Relaxed surfaces of ScAlO3 (Pnma)

Miller indices refer to the conventional cell with roughly a = 5.2 Å, b = 7.2 Å, c = 4.9 Å. A slab's termination, or an adsorbate's site, needn't be the most stable one. Unless it was free, the lattice is the bulk crystal's, which may come from another functional.

A (010) slab (8 Al, 24 O and 8 Sc atoms), relaxed in r2SCAN+rVV10:
40
Lattice="4.9188 0 0 0 5.2172 0 0 0 29.2787" pbc="T T F"
O 0.614 0.135 7.402
Sc 2.425 4.94 7.703
O 3.72 3.67 8.618
O 3.281 1.041 8.852
Al 4.863 0.081 9.092
Al 2.516 2.601 9.392
O 1.434 4.142 9.593
O 0.98 1.573 9.747
Sc 2.315 0.349 11.017
Sc 0.127 2.977 11.027
O 4.295 4.974 10.987
O 3.076 2.381 11.095
O 0.922 1.593 12.412
O 1.486 4.181 12.356
Al 4.892 5.215 12.816
Al 2.448 2.598 12.862
O 3.384 1.005 13.285
O 3.955 3.636 13.294
O 0.598 0.228 14.63
Sc 4.809 2.242 14.619
O 1.861 2.837 14.649
Sc 2.569 4.85 14.66
O 3.423 1.028 15.985
O 3.994 3.614 15.994
Al 0.011 5.207 16.417
Al 2.486 2.606 16.462
O 0.974 1.572 16.923
O 1.537 4.201 16.866
O 4.302 4.99 18.184
Sc 2.332 0.368 18.252
O 3.083 2.365 18.291
Sc 0.144 2.957 18.262
O 1.479 4.181 19.531
O 1.026 1.533 19.686
Al 4.863 5.21 19.887
Al 2.515 2.689 20.187
O 4.098 3.649 20.426
O 3.658 1.062 20.661
Sc 0.035 2.331 21.575
O 1.845 2.744 21.876

A (010) slab (12 Al, 36 O and 12 Sc atoms), relaxed in r2SCAN+rVV10 with the first 24 atoms held:
60
Lattice="4.9188 0 0 0 5.2172 0 0 0 36.468" pbc="T T F"
O 0.593 0.23 14.639
Sc 4.813 2.243 14.639
O 1.867 2.839 14.639
Sc 2.565 4.852 14.639
O 3.398 1.015 15.995
O 3.98 3.623 15.995
Al 0 0 16.437
Al 2.459 2.609 16.437
O 0.939 1.594 16.878
O 1.52 4.203 16.878
Sc 2.353 0.365 18.234
O 3.052 2.378 18.234
Sc 0.106 2.974 18.234
O 4.326 4.987 18.234
O 0.939 1.594 19.59
O 1.52 4.203 19.59
Al 0 0 20.031
Al 2.459 2.609 20.031
O 3.398 1.015 20.473
O 3.98 3.623 20.473
O 0.593 0.23 21.829
Sc 4.813 2.243 21.829
O 1.867 2.839 21.829
Sc 2.565 4.852 21.829
O 0.617 0.136 7.404
Sc 2.429 4.942 7.701
O 3.721 3.672 8.615
O 3.283 1.041 8.854
Al 4.866 0.083 9.094
Al 2.518 2.603 9.391
O 1.436 4.144 9.596
O 0.982 1.576 9.748
Sc 2.318 0.351 11.014
Sc 0.132 2.979 11.033
O 4.3 4.975 10.99
O 3.082 2.383 11.093
O 0.932 1.592 12.411
O 1.496 4.187 12.362
Al 4.898 0.001 12.821
Al 2.457 2.599 12.858
O 3.393 1.011 13.288
O 3.965 3.635 13.293
O 3.413 1.027 23.175
O 3.985 3.62 23.18
Al 2.48 2.61 23.647
Al 0.002 5.207 23.61
O 0.964 1.578 24.106
O 1.527 4.2 24.057
Sc 2.327 0.37 25.435
O 4.297 4.991 25.375
O 3.078 2.367 25.478
Sc 0.141 2.959 25.454
O 1.478 4.185 26.72
O 1.024 1.535 26.872
Al 4.86 5.212 27.077
Al 2.512 2.691 27.374
O 4.096 3.649 27.614
O 3.657 1.063 27.853
Sc 0.031 2.334 28.767
O 1.842 2.745 29.064
